Relaxed surfaces of MgTi3N4 (Pm-3m)

Miller indices refer to the conventional cell with roughly a = 4.2 Å. A slab's termination, or an adsorbate's site, needn't be the most stable one. Unless it was free, the lattice is the bulk crystal's, which may come from another functional.

A (100) slab (3 Mg, 12 N and 9 Ti atoms), relaxed in PBEsol with the first 8 atoms held:
24
Lattice="4.211 0 0 0 4.211 0 0 0 25.2275" pbc="T T F"
Mg 0 0 11.561
N 2.105 0 11.561
N 0 2.105 11.561
Ti 2.105 2.105 11.561
N 0 0 13.666
Ti 2.105 0 13.666
Ti 0 2.105 13.666
N 2.105 2.105 13.666
Mg 0 0 7.246
N 2.105 0 7.353
N 0 2.105 7.353
Ti 2.105 2.105 7.474
Ti 2.105 0 9.425
Ti 0 2.105 9.425
N 2.105 2.105 9.442
N 0 0 9.457
Mg 0 0 15.764
N 2.105 0 15.796
N 0 2.105 15.796
Ti 2.105 2.105 15.788
Ti 2.105 0 17.763
Ti 0 2.105 17.763
N 2.105 2.105 17.937
N 0 0 17.958
